Relaxed point defects in HgSi6O12 (Cmc21)

Each is one defect in a periodic cell, named by the atoms that it adds and removes. Nearby atoms may have rearranged, and its site needn't be the most stable one. Unless it was free, the lattice is the bulk crystal's, which may come from another functional.

One O vacancy (Hg4O47Si24, charge -2), loosely relaxed in r2SCAN:
75
Lattice="0 0 -10.076 7.0134 -8.6576 0 -7.0134 -8.6576 0" pbc="T T T"
O -3.46 -4.305 -9.658
Si 0.05 -6.581 -8.838
Si -2.814 -13.668 -8.671
Si 0.114 -12.585 -8.676
Si 2.924 -7.868 -8.665
Si -2.838 -7.807 -8.687
Hg -0.205 -1.1 -8.614
O -1.233 -13.469 -8.45
O -1.26 -7.461 -8.535
O 1.353 -7.472 -8.537
O -3.786 -6.575 -8.381
O 3.83 -6.547 -8.397
O 1.399 -13.431 -8.274
Si -3.938 -4.905 -8.155
O 0.081 -5.257 -7.925
O -0.008 -11.226 -7.795
O -3.654 -12.703 -7.679
O -3.13 -9.054 -7.688
O 3.323 -9.056 -7.683
Si -0.148 -4.57 -6.47
O -1.463 -3.693 -6.47
Si 0.09 -10.707 -6.262
Si 3.885 -12.032 -6.226
Si 3.046 -9.772 -6.178
Si -2.813 -9.522 -6.181
O 1.194 -3.682 -6.186
Si 2.803 -3.646 -6.217
Hg -0.366 -16.473 -5.962
O -1.248 -9.833 -5.976
O 1.365 -9.807 -5.951
O -3.715 -10.817 -5.852
O -0.182 -5.762 -5.364
O 0.037 -12.004 -5.289
O 3.218 -8.301 -5.286
O 4.175 -10.582 -5.249
O -3.217 -8.346 -5.156
O 3.431 -4.682 -5.146
O -3.521 -4.438 -4.94
Si -0.028 -6.42 -3.906
Si 0.003 -12.616 -3.806
Si 2.835 -7.814 -3.83
O 1.296 -7.301 -3.768
O -1.348 -13.482 -3.669
Si -2.834 -7.804 -3.688
Si 4.072 -5.031 -3.706
Si 2.9 -13.637 -3.568
O -1.28 -7.389 -3.613
Hg -0.529 -1.417 -3.642
O 1.275 -13.557 -3.55
O 3.774 -6.566 -3.365
O -3.769 -6.553 -3.346
O 0.008 -5.237 -2.8
O -0.01 -11.426 -2.707
O 3.028 -8.949 -2.69
O -3.624 -12.701 -2.622
O -3.056 -9.012 -2.635
O 3.448 -12.865 -2.253
Si 0.012 -4.784 -1.254
Hg -0.392 -16.441 -1.218
Si 0.05 -10.894 -1.185
Si 2.865 -9.476 -1.184
Si -2.806 -9.538 -1.133
Si 2.926 -3.678 -1.123
O 1.329 -9.949 -0.968
O -1.273 -3.872 -0.964
O 3.882 -10.691 -0.9
O -1.28 -10.021 -0.916
O 1.349 -3.934 -0.941
Si -2.88 -3.634 -0.905
O -3.805 -10.774 -0.848
O 0.018 -6.112 -0.32
O 0.127 -12.143 -0.168
O -3.228 -13.249 -0.105
O -3.122 -8.337 -0.117
O 3.181 -8.288 -0.141

One O vacancy (Hg4O47Si24, charge -1, atomic moments summing to 0.4 μB), loosely relaxed in r2SCAN:
75
Lattice="0 0 -10.076 7.0134 -8.6576 0 -7.0134 -8.6576 0" pbc="T T T"
O -3.419 -4.295 -9.59
Si 0.006 -6.557 -8.86
Si -2.816 -13.647 -8.666
Si 0.116 -12.601 -8.666
Si -2.88 -7.808 -8.709
Si 2.877 -7.813 -8.712
Hg -0.108 -0.95 -8.653
O 1.302 -7.473 -8.573
O -1.321 -7.392 -8.516
O -3.911 -6.621 -8.464
O -1.228 -13.49 -8.449
O 3.785 -6.521 -8.387
O 1.406 -13.418 -8.213
Si -3.952 -4.967 -8.158
O 0.09 -5.235 -7.944
O -0.029 -11.229 -7.802
O -3.636 -12.678 -7.664
O -3.145 -9.05 -7.696
O 3.252 -8.997 -7.686
Si -0.114 -4.608 -6.464
O -1.46 -3.761 -6.395
Si 3.888 -12.321 -6.27
Si 0.055 -10.688 -6.283
Si -2.842 -9.508 -6.183
Si 2.926 -9.47 -6.167
O 1.189 -3.676 -6.187
Si 2.799 -3.634 -6.208
O 1.324 -9.733 -6.051
O -1.275 -9.833 -5.972
Hg -0.127 -16.457 -5.901
O -3.735 -10.803 -5.832
O 3.804 -10.719 -5.694
O -0.103 -5.822 -5.382
O 0.125 -11.949 -5.276
O -3.228 -8.327 -5.157
O 3.263 -8.213 -5.193
O 3.403 -4.681 -5.13
O -3.464 -4.528 -4.871
Si -0.03 -6.426 -3.894
Si 0.024 -12.607 -3.811
Si -2.937 -13.636 -3.693
O -1.342 -13.455 -3.731
Si -2.842 -7.832 -3.672
Si 2.839 -7.751 -3.714
O 1.284 -7.328 -3.698
Hg -0.39 -1.543 -3.672
O 1.279 -13.569 -3.555
O -1.3 -7.366 -3.611
Si 2.893 -13.702 -3.504
O -3.808 -6.617 -3.27
O 3.756 -6.498 -3.273
O 0.004 -5.215 -2.822
O 0.008 -11.439 -2.695
O -3.019 -9.074 -2.653
O 3.074 -8.959 -2.674
O -3.583 -12.624 -2.615
O 3.435 -12.915 -2.196
Hg -0.2 -16.464 -1.361
Si 0.013 -4.776 -1.269
Si 0.062 -10.916 -1.171
Si 2.871 -9.497 -1.169
Si -2.79 -9.56 -1.131
Si 2.93 -3.657 -1.112
O 1.336 -9.955 -0.966
O -1.267 -3.863 -0.96
O 1.355 -3.938 -0.96
O 3.88 -10.712 -0.882
O -1.273 -10.061 -0.89
Si -2.871 -3.652 -0.87
O -3.818 -10.759 -0.8
O -0.005 -6.11 -0.343
O 0.168 -12.17 -0.158
O -3.229 -13.244 -0.102
O -3.088 -8.332 -0.148
O 3.186 -8.288 -0.147

One interstitial Hg atom (Hg5O48Si24, charge +2), loosely relaxed in r2SCAN:
77
Lattice="0 0 -10.076 7.0134 -8.6576 0 -7.0134 -8.6576 0" pbc="T T T"
Hg 0.079 -16.322 -9.938
Si -0.009 -12.629 -8.758
Si -0.04 -6.66 -8.756
Si -2.885 -13.741 -8.602
Si -2.905 -7.915 -8.593
Si 2.851 -7.893 -8.616
Si -4.121 -5.09 -8.626
O -1.274 -13.6 -8.48
O 1.287 -13.573 -8.534
O -1.338 -7.564 -8.47
O 1.288 -7.526 -8.5
O 3.789 -6.623 -8.261
O -3.82 -6.626 -8.237
O -0.042 -5.372 -7.776
O 0.006 -11.375 -7.75
O -3.616 -12.737 -7.578
O 3.635 -12.734 -7.618
O -3.271 -9.103 -7.568
O 3.192 -9.079 -7.582
Hg 0.025 -16.431 -7.246
Si -0.013 -10.836 -6.226
Si -0.01 -4.871 -6.247
Si -2.89 -9.593 -6.08
Si 2.865 -9.586 -6.091
Si -2.913 -3.744 -6.112
Si 2.872 -3.749 -6.089
O -1.318 -9.937 -5.967
O 1.27 -3.921 -5.991
O 1.308 -9.971 -5.93
O -1.33 -3.992 -5.926
O 3.822 -10.851 -5.771
O -3.796 -10.878 -5.714
O -0.039 -12.123 -5.236
O 0.036 -6.139 -5.245
O -3.246 -8.393 -5.059
O 3.232 -8.404 -5.052
O 3.61 -4.762 -5.066
O -3.742 -4.693 -5.099
Hg 6.847 -8.78 -4.78
Si -0.044 -12.602 -3.704
Si 0.001 -6.648 -3.714
Si 2.854 -13.711 -3.588
Si -2.894 -7.879 -3.572
Si 2.86 -7.918 -3.558
Si 4.09 -5.094 -3.568
Hg -0.477 -2.451 -3.461
O -1.309 -13.582 -3.432
O 1.244 -13.554 -3.405
O 1.295 -7.555 -3.412
O -1.335 -7.496 -3.432
O -3.834 -6.596 -3.253
O 3.795 -6.64 -3.213
O -0.058 -11.337 -2.713
O 0.013 -5.34 -2.739
O 3.629 -12.721 -2.577
Hg 0.048 -15.861 -2.53
O -3.669 -12.758 -2.548
O -3.263 -9.052 -2.532
O 3.225 -9.115 -2.539
Si -0.041 -10.806 -1.182
Si -0.008 -4.863 -1.185
Si -2.905 -3.752 -1.06
Si -2.91 -9.569 -1.046
Si 2.849 -9.592 -1.043
O -1.296 -3.899 -0.996
Si 2.88 -3.751 -1.04
O -1.338 -9.902 -0.906
O 1.278 -9.927 -0.919
O 1.286 -3.951 -0.904
O -3.8 -10.87 -0.72
O 3.735 -10.894 -0.685
O -0.044 -12.104 -0.207
O -0.074 -6.14 -0.213
O -3.615 -4.795 -0.056
O -3.295 -8.393 -0.008
O 3.223 -8.394 -0.028
O 3.661 -4.739 -0.03

One interstitial Hg atom (Hg5O48Si24, charge +4), loosely relaxed in r2SCAN:
77
Lattice="0 0 -10.076 7.0134 -8.6576 0 -7.0134 -8.6576 0" pbc="T T T"
Si -0.005 -6.493 -8.859
Si 0.015 -12.556 -8.83
Si 2.869 -13.688 -8.658
Si -2.895 -13.625 -8.687
O -1.295 -13.491 -8.708
Si -2.834 -7.804 -8.651
Si 2.858 -7.752 -8.693
O 1.31 -7.411 -8.654
O 1.278 -13.503 -8.517
Hg 6.431 -8.446 -8.476
O -1.288 -7.388 -8.508
O -3.801 -6.561 -8.291
O 3.838 -6.53 -8.332
O -0.061 -11.313 -7.797
O 0.088 -5.229 -7.846
O 3.632 -12.659 -7.653
O 3.2 -8.97 -7.693
O -3.565 -12.644 -7.602
O -3.134 -9.012 -7.608
Si 0.034 -10.819 -6.273
Si 0.047 -4.753 -6.317
Si 2.883 -9.463 -6.19
Si -2.839 -3.627 -6.205
Si -2.784 -9.537 -6.143
O -1.209 -3.704 -6.115
Si 2.943 -3.69 -6.11
Hg -0.731 -1.22 -6.064
O 1.387 -9.98 -6.008
O 1.344 -3.856 -5.959
O 3.981 -10.669 -5.914
O -1.245 -9.897 -5.908
O -3.785 -10.774 -5.757
O 0.054 -12.109 -5.293
O -0.123 -6.008 -5.328
O -3.279 -8.385 -5.065
O 3.25 -8.292 -5.141
O 3.723 -4.666 -5.089
O -3.566 -4.531 -5.101
Hg -5.573 -9.131 -4.635
Si 0.069 -12.575 -3.764
Si -0.032 -6.53 -3.798
Si 2.888 -7.768 -3.654
Si -2.817 -13.653 -3.588
Si 2.973 -13.619 -3.629
Si -2.798 -7.839 -3.588
O 1.32 -13.646 -3.545
O -1.225 -7.598 -3.543
O 1.373 -7.276 -3.545
O -1.199 -13.532 -3.434
O -3.678 -6.505 -3.314
O 3.912 -6.565 -3.228
O 0.192 -11.323 -2.775
O -0.215 -5.267 -2.82
Hg 0.392 -15.712 -2.688
O -3.542 -12.65 -2.576
O 3.557 -12.586 -2.57
O -3.328 -8.978 -2.573
O 3.223 -8.965 -2.606
Si 0.019 -10.737 -1.267
Si -0.087 -4.702 -1.308
O 1.243 -3.814 -1.169
O -1.358 -9.945 -1.104
Si -2.91 -9.532 -1.088
Si 2.797 -9.488 -1.134
Si 2.833 -3.658 -1.124
Si -2.937 -3.629 -1.064
O 1.226 -9.695 -0.973
Hg 5.415 -7.667 -1.042
O -1.34 -3.739 -0.989
O -3.843 -10.79 -0.735
O 3.672 -10.759 -0.712
O 0.113 -11.992 -0.262
O -0.059 -5.96 -0.297
O -3.178 -8.328 -0.058
O 3.315 -8.246 -0.141
O -3.655 -4.68 -0.078
O 3.489 -4.7 -0.07

One interstitial Hg atom (Hg5O48Si24, charge -2), loosely relaxed in r2SCAN:
77
Lattice="0 0 -10.076 7.0134 -8.6576 0 -7.0134 -8.6576 0" pbc="T T T"
O 1.276 -13.655 -8.853
Si 2.894 -13.681 -8.776
Si 0.067 -12.578 -8.83
Si 0.035 -6.501 -8.813
Si 2.968 -7.768 -8.673
Si -2.864 -13.629 -8.587
Si -2.772 -7.833 -8.591
O 1.435 -7.271 -8.621
O -1.181 -7.486 -8.477
O -1.305 -13.294 -8.365
O -3.624 -6.48 -8.345
O 3.955 -6.549 -8.304
Hg 0.395 -1.094 -8.325
O 0.501 -11.402 -7.833
O -0.009 -5.231 -7.816
O 3.444 -12.596 -7.71
O -3.215 -8.962 -7.585
O 3.19 -8.967 -7.628
O 3.205 -4.114 -7.612
O -1.342 -10.089 -6.561
Si 0.083 -10.8 -6.381
Si -0.121 -4.721 -6.288
Si 3.969 -12.322 -6.204
Si 2.793 -9.46 -6.144
O -1.431 -3.799 -6.145
Si 2.776 -3.61 -6.13
Hg 0.368 -16.012 -6.012
O -4.003 -10.701 -5.982
O 1.203 -9.67 -6.028
Si -2.858 -9.471 -6.013
O 1.191 -3.874 -5.918
O 3.617 -10.799 -5.815
O 0.228 -12.015 -5.329
O -3.426 -8.02 -5.339
O -0.228 -6.002 -5.31
O -3.732 -4.692 -5.194
O 3.224 -8.308 -5.105
O 3.611 -4.534 -5.092
Hg -1.878 -10.625 -3.917
Si -2.99 -7.902 -3.753
Si -0.134 -6.564 -3.795
Si 2.758 -13.704 -3.688
Si -0.121 -12.441 -3.722
Si 2.755 -7.782 -3.654
O -1.229 -13.754 -3.576
Si -2.836 -13.648 -3.637
O 1.189 -13.508 -3.553
O 1.168 -7.5 -3.649
Hg 0.211 -0.891 -3.602
O -1.436 -7.411 -3.446
O -3.855 -6.55 -3.333
O 3.598 -6.475 -3.307
O 0.055 -5.301 -2.79
O 3.62 -12.703 -2.709
O 0.629 -11.329 -2.606
O 3.046 -8.936 -2.57
O -3.591 -12.705 -2.546
O -3.481 -8.854 -2.475
Si 0.013 -4.711 -1.289
Si 0.09 -10.709 -1.23
O -1.254 -9.788 -1.22
Si -2.889 -3.655 -1.243
Si -2.85 -9.461 -1.125
Si 2.836 -9.47 -1.07
O -1.274 -3.755 -1.14
Si 2.948 -3.668 -1.066
O 1.34 -3.847 -0.973
Hg 0.128 -16.327 -0.901
O 3.726 -10.794 -0.876
O -3.672 -10.802 -0.714
O 1.287 -9.741 -0.69
O -0.08 -5.954 -0.254
O -0.174 -11.941 -0.209
O -3.531 -4.655 -0.153
O 3.349 -8.312 -0.064
O -3.064 -8.324 -0.018
O 3.676 -4.67 -0.026

One interstitial Hg atom (Hg5O48Si24, charge +1, atomic moments summing to 0.6 μB), loosely relaxed in r2SCAN:
77
Lattice="0 0 -10.076 7.0134 -8.6576 0 -7.0134 -8.6576 0" pbc="T T T"
O -3.264 -8.374 -10.054
O 3.206 -8.394 -10.053
Si -0.032 -12.633 -8.696
Si -0.014 -6.681 -8.684
Si 2.855 -13.715 -8.568
Si -2.905 -7.887 -8.559
Si 2.854 -7.905 -8.559
Si 4.107 -5.074 -8.575
O -1.309 -13.577 -8.437
O 1.261 -13.552 -8.416
O -1.335 -7.557 -8.413
O 1.279 -7.593 -8.396
Hg -6.947 -8.58 -8.292
O -3.794 -6.586 -8.218
O 3.736 -6.6 -8.224
O -0.044 -11.348 -7.719
O -0.008 -5.385 -7.717
O -3.647 -12.718 -7.563
O 3.61 -12.702 -7.566
O -3.294 -9.072 -7.535
O 3.244 -9.087 -7.532
Si -0.034 -10.793 -6.202
Si -0.013 -4.823 -6.206
Si -2.912 -3.735 -6.063
Si 2.867 -3.728 -6.067
Si -2.904 -9.56 -6.047
Si 2.854 -9.572 -6.046
O -1.316 -3.909 -5.96
O 1.266 -3.872 -5.972
O -1.326 -9.872 -5.943
O 1.284 -9.912 -5.939
O -3.772 -10.868 -5.689
O 3.751 -10.865 -5.681
Hg 6.553 -9.157 -5.669
O -0.049 -12.058 -5.194
O 0.005 -6.068 -5.178
O -3.273 -8.379 -5.014
O 3.217 -8.386 -5.014
O -3.653 -4.743 -5.043
O 3.58 -4.749 -5.039
Si -0.042 -12.581 -3.672
Si -0.019 -6.628 -3.664
Si 2.867 -13.711 -3.54
Si -2.91 -7.875 -3.528
Si 2.844 -7.889 -3.523
Si 4.074 -5.056 -3.536
O -1.337 -13.516 -3.419
O 1.271 -13.488 -3.417
O 1.271 -7.554 -3.408
O -1.349 -7.494 -3.415
Hg -0.069 -16.221 -3.322
O -3.841 -6.598 -3.182
O 3.746 -6.594 -3.176
Hg -0.072 -2.217 -3.237
O -0.055 -11.327 -2.661
O 0.003 -5.375 -2.642
O -3.693 -12.717 -2.517
O 3.648 -12.735 -2.522
O -3.232 -9.068 -2.493
O 3.199 -9.08 -2.498
Si -0.029 -10.824 -1.124
Si -0.012 -4.878 -1.104
Si -2.897 -9.572 -0.999
Si 2.858 -9.586 -1.006
Si -2.91 -3.751 -1.006
Si 2.862 -3.735 -1.002
O 1.292 -9.948 -0.863
O -1.331 -9.926 -0.834
O -1.33 -3.995 -0.825
O 1.275 -3.948 -0.829
O -3.811 -10.855 -0.664
O 3.777 -10.868 -0.674
Hg 0.513 -15.976 -0.606
O -0.024 -12.121 -0.153
O 0.009 -6.173 -0.14
O -3.722 -4.729 -0.009
O 3.654 -4.729 -0.008

One interstitial Hg atom (Hg5O48Si24, charge +3, atomic moments summing to 0.7 μB), loosely relaxed in r2SCAN:
77
Lattice="0 0 -10.076 7.0134 -8.6576 0 -7.0134 -8.6576 0" pbc="T T T"
Si 0.003 -12.557 -8.834
Si -0.029 -6.514 -8.843
Si 2.863 -13.685 -8.671
Si -2.913 -13.61 -8.681
O -1.308 -13.495 -8.677
Si -2.87 -7.818 -8.673
Si 2.825 -7.76 -8.67
O 1.268 -7.439 -8.599
O 1.27 -13.5 -8.528
Hg 6.374 -8.409 -8.544
O -1.324 -7.401 -8.521
O -3.831 -6.569 -8.333
O 3.765 -6.496 -8.31
O -0.058 -11.308 -7.813
O 0.056 -5.247 -7.834
O 3.642 -12.687 -7.656
O 3.208 -8.962 -7.668
O -3.582 -12.593 -7.627
O -3.182 -9.024 -7.635
Si 0.018 -10.8 -6.288
Si 0.034 -4.762 -6.307
Hg -0.42 -1.276 -6.298
Si -2.819 -9.502 -6.15
Si 2.877 -9.481 -6.172
Si -2.852 -3.634 -6.195
O -1.223 -3.735 -6.098
Si 2.936 -3.661 -6.123
O -1.28 -9.9 -5.956
O 1.347 -9.93 -6.028
O 1.335 -3.846 -5.985
O 3.901 -10.717 -5.891
O -3.801 -10.754 -5.742
O 0.046 -12.087 -5.305
O -0.075 -6.016 -5.309
O -3.223 -8.319 -5.106
O 3.228 -8.303 -5.128
O 3.718 -4.652 -5.12
O -3.557 -4.585 -5.111
Hg -5.644 -9.432 -4.246
Si 0.075 -12.57 -3.776
Si -0.006 -6.529 -3.773
Si -2.819 -13.652 -3.619
Si 2.972 -13.615 -3.627
Si -2.788 -7.816 -3.622
Si 2.904 -7.779 -3.638
O 1.335 -13.598 -3.549
O -1.214 -13.497 -3.454
O -1.212 -7.574 -3.511
O 1.385 -7.285 -3.501
O 3.918 -6.557 -3.266
O -3.651 -6.489 -3.283
Hg 0.473 -15.913 -2.787
O 0.17 -11.308 -2.787
O -0.171 -5.25 -2.808
O -3.59 -12.666 -2.612
O 3.581 -12.57 -2.582
O -3.291 -8.989 -2.618
O 3.231 -8.966 -2.588
Si 0.026 -10.744 -1.273
Si -0.078 -4.709 -1.286
Si 4.081 -12.274 -1.071
O -1.344 -9.933 -1.09
Si -2.895 -9.527 -1.124
Si 2.819 -9.469 -1.111
O 1.248 -3.815 -1.119
Si 2.84 -3.661 -1.143
O 1.246 -9.731 -0.969
O -1.336 -3.755 -0.97
Hg 5.542 -7.352 -0.882
O -3.833 -10.788 -0.785
O 3.695 -10.749 -0.697
O 0.077 -12.011 -0.274
O -0.05 -5.976 -0.283
O -3.195 -8.333 -0.09
O 3.253 -8.236 -0.107
O -3.669 -4.665 -0.092
O 3.533 -4.682 -0.091

One interstitial Hg atom (Hg5O48Si24, charge -1, atomic moments summing to 0.5 μB), relaxed in r2SCAN:
77
Lattice="0 0 -10.076 7.0134 -8.6576 0 -7.0134 -8.6576 0" pbc="T T T"
Si 2.903 -13.651 -8.797
O 1.285 -13.645 -8.834
Si 0.065 -12.587 -8.807
Si 0.017 -6.525 -8.813
Si 2.954 -7.771 -8.703
Si -2.855 -13.649 -8.594
Si -2.792 -7.815 -8.592
O 1.418 -7.288 -8.621
O -1.194 -7.528 -8.489
O -3.598 -6.44 -8.351
O -1.301 -13.309 -8.343
O 3.953 -6.566 -8.325
Hg 0.306 -1.134 -8.315
O 0.475 -11.402 -7.803
O -0.032 -5.265 -7.807
O 3.468 -12.556 -7.748
O 3.174 -8.987 -7.674
O 3.203 -4.147 -7.617
O -3.282 -8.901 -7.549
O -1.341 -10.026 -6.543
Si 0.075 -10.77 -6.369
Si -0.13 -4.741 -6.286
Si 4 -12.286 -6.245
Si 2.801 -9.448 -6.176
O -1.408 -3.775 -6.163
Hg 0.312 -15.986 -6.09
Si -2.875 -9.537 -6.073
Si 2.772 -3.662 -6.138
O -4.016 -10.74 -6.024
O 1.21 -9.669 -6.015
O 1.2 -3.933 -5.899
O 3.627 -10.779 -5.829
O 0.14 -11.974 -5.292
O -0.281 -6.009 -5.289
O -3.224 -8.168 -5.173
O -3.702 -4.661 -5.227
O 3.238 -8.287 -5.149
O 3.622 -4.568 -5.091
Hg -2.019 -10.736 -3.882
Si -0.09 -6.548 -3.777
Si 2.813 -13.605 -3.712
Si -0.058 -12.491 -3.722
Si 2.798 -7.805 -3.677
O 1.225 -7.458 -3.656
Hg 0.134 -0.867 -3.652
Si -2.851 -13.683 -3.629
O 1.234 -13.511 -3.589
Si -2.938 -7.756 -3.634
O -1.235 -13.673 -3.537
O -1.36 -7.448 -3.381
O 3.69 -6.533 -3.302
O -3.785 -6.44 -3.304
O 0.063 -5.284 -2.78
O 3.618 -12.586 -2.728
O 0.516 -11.354 -2.616
O 3.055 -8.989 -2.616
O -3.625 -12.754 -2.547
O -3.401 -8.83 -2.499
Si 0.009 -4.715 -1.27
Si 0.068 -10.72 -1.207
O -1.266 -9.796 -1.181
Si -2.88 -3.617 -1.236
Si -2.854 -9.462 -1.112
Si 2.844 -9.465 -1.094
O -1.274 -3.754 -1.132
Si 2.937 -3.68 -1.065
Hg 0.093 -16.391 -0.868
O 1.337 -3.863 -0.937
O -3.699 -10.797 -0.769
O 3.75 -10.766 -0.83
O 1.293 -9.768 -0.74
O -0.105 -5.969 -0.252
O -0.17 -11.951 -0.189
O -3.56 -4.648 -0.197
O 3.314 -8.274 -0.113
O -3.112 -8.335 -0.007
O 3.708 -4.651 -0.03

One interstitial Si atom (Hg4O48Si25, charge +2), loosely relaxed in r2SCAN:
77
Lattice="0 0 -10.076 7.0134 -8.6576 0 -7.0134 -8.6576 0" pbc="T T T"
Si 0.015 -12.599 -8.8
Si -0.027 -6.559 -8.839
Si -2.887 -13.686 -8.668
Si 2.895 -13.697 -8.672
Si -2.877 -7.859 -8.68
Si 2.842 -7.816 -8.688
O -1.287 -13.522 -8.568
O -1.319 -7.47 -8.564
O 1.284 -7.449 -8.564
Hg 0.086 -16.527 -8.466
O 1.296 -13.528 -8.521
O -3.802 -6.582 -8.342
O 3.772 -6.555 -8.29
O 0.001 -11.328 -7.805
O -0.014 -5.279 -7.848
O 3.659 -12.707 -7.654
O -3.611 -12.647 -7.67
O 3.169 -9.047 -7.696
O -3.201 -9.045 -7.636
Si 0.001 -10.8 -6.285
Si 0.013 -4.77 -6.321
Si 2.871 -9.561 -6.206
Si -2.87 -3.693 -6.163
Si 2.881 -3.636 -6.193
Si -2.845 -9.507 -6.139
O 1.302 -3.837 -6.054
O -1.286 -9.899 -5.992
O 1.322 -9.937 -5.981
O -1.284 -3.878 -5.996
Hg -0.33 -16.172 -5.885
O -3.746 -10.799 -5.766
O 3.821 -10.802 -5.84
O -0.014 -12.101 -5.294
O 0.066 -6.05 -5.329
O 3.226 -8.351 -5.177
O 3.642 -4.685 -5.176
O -3.157 -8.295 -5.123
O -3.662 -4.647 -5.127
Si 0.077 -12.606 -3.782
Si 0.059 -6.513 -3.788
Si -2.901 -13.658 -3.704
Si 2.926 -7.873 -3.687
Si 2.942 -13.679 -3.619
Si -2.746 -7.832 -3.634
Hg -0.779 -1.299 -3.565
Si -0.963 -15.635 -3.451
O -1.236 -13.656 -3.549
O 1.305 -13.605 -3.509
O -1.151 -7.542 -3.528
O 1.504 -7.198 -3.463
O 4.13 -6.672 -3.452
O -3.609 -6.515 -3.256
O -0.063 -11.395 -2.755
O -0.074 -5.237 -2.812
O 3.576 -12.604 -2.6
O -3.129 -9.025 -2.623
O 3.26 -9.005 -2.615
O 3.369 -4.174 -2.597
Si -0.038 -4.75 -1.269
Si 0.005 -10.799 -1.238
O 1.309 -9.88 -1.075
Si -2.846 -9.538 -1.124
Si 2.87 -9.504 -1.113
Si -2.91 -3.651 -1.096
Si 2.872 -3.718 -1.102
Hg -0.316 -16.135 -1.027
O 1.283 -3.861 -1.024
O -1.315 -3.816 -0.999
O -1.283 -9.899 -0.947
O -3.735 -10.854 -0.85
O 3.775 -10.772 -0.735
O 0.05 -12.074 -0.251
O -0.032 -6.037 -0.294
O -3.244 -8.378 -0.086
O 3.194 -8.274 -0.124
O -3.657 -4.672 -0.097
O 3.625 -4.725 -0.096

One interstitial Si atom (Hg4O48Si25, charge +4), loosely relaxed in r2SCAN:
77
Lattice="0 0 -10.076 7.0134 -8.6576 0 -7.0134 -8.6576 0" pbc="T T T"
Si 0.038 -12.6 -8.866
Si -0.065 -6.533 -8.927
O -1.256 -13.645 -8.815
Si -2.916 -13.652 -8.717
Si -2.878 -7.89 -8.733
Si 2.802 -7.801 -8.726
O 1.247 -7.427 -8.687
Si -4.095 -5.069 -8.713
O 1.314 -13.53 -8.556
O -1.358 -7.427 -8.589
O 3.722 -6.51 -8.353
O -3.902 -6.656 -8.333
O -0.034 -5.263 -7.925
O -0.137 -11.403 -7.825
O -3.448 -12.562 -7.679
O -3.209 -9.063 -7.669
O 3.123 -8.996 -7.703
O -3.293 -4.138 -7.684
Hg -5.576 -7.457 -6.743
Si 0.048 -4.795 -6.395
Si -0.022 -10.84 -6.316
Si 2.881 -3.585 -6.254
Si 2.891 -9.601 -6.241
Si -2.803 -9.499 -6.165
O 1.29 -3.758 -6.227
Si -2.865 -3.724 -6.189
O 1.372 -10.104 -6.032
O -1.239 -9.845 -6.023
O 3.919 -10.804 -5.95
O -1.293 -4.011 -5.934
O -3.715 -10.778 -5.756
O 0.269 -6.049 -5.392
O -0.14 -12.145 -5.331
O 3.24 -13.248 -5.164
O 3.205 -8.414 -5.163
O -3.148 -8.256 -5.192
O 3.536 -4.702 -5.227
Hg -0.003 -16.929 -4.674
Hg -0.243 -2.225 -3.937
Si 0.027 -12.608 -3.822
Si 0.112 -6.49 -3.848
Si 3.973 -4.965 -3.751
Si 2.856 -13.673 -3.659
Si 2.889 -7.956 -3.678
Si -2.742 -7.781 -3.693
O -1.331 -13.687 -3.565
O -1.168 -7.427 -3.614
O 1.205 -13.661 -3.55
O 1.481 -7.278 -3.426
O 4.046 -6.645 -3.416
O -3.667 -6.505 -3.331
Si -1.21 -15.419 -3.101
O 0.025 -5.171 -2.908
O -0.114 -11.412 -2.79
O -3.082 -8.992 -2.692
O 3.425 -12.594 -2.615
O 3.363 -9.027 -2.599
O 3.285 -4.132 -2.63
Si 0.005 -10.771 -1.29
Si -0.075 -4.722 -1.344
O 1.286 -9.816 -1.179
Si -2.852 -9.514 -1.188
O -1.365 -3.781 -1.192
Si 2.87 -9.523 -1.117
Si -2.967 -3.679 -1.141
Si 2.798 -3.648 -1.131
O -1.31 -9.934 -0.957
O 1.221 -3.818 -1.016
O -3.796 -10.792 -0.922
Hg -1.057 -15.073 -0.673
O 3.663 -10.842 -0.679
O -0.135 -6.01 -0.38
O 0.127 -12.057 -0.303
O -3.246 -8.355 -0.143
O 3.225 -8.287 -0.139
O -3.586 -4.784 -0.129
O 3.589 -4.652 -0.134
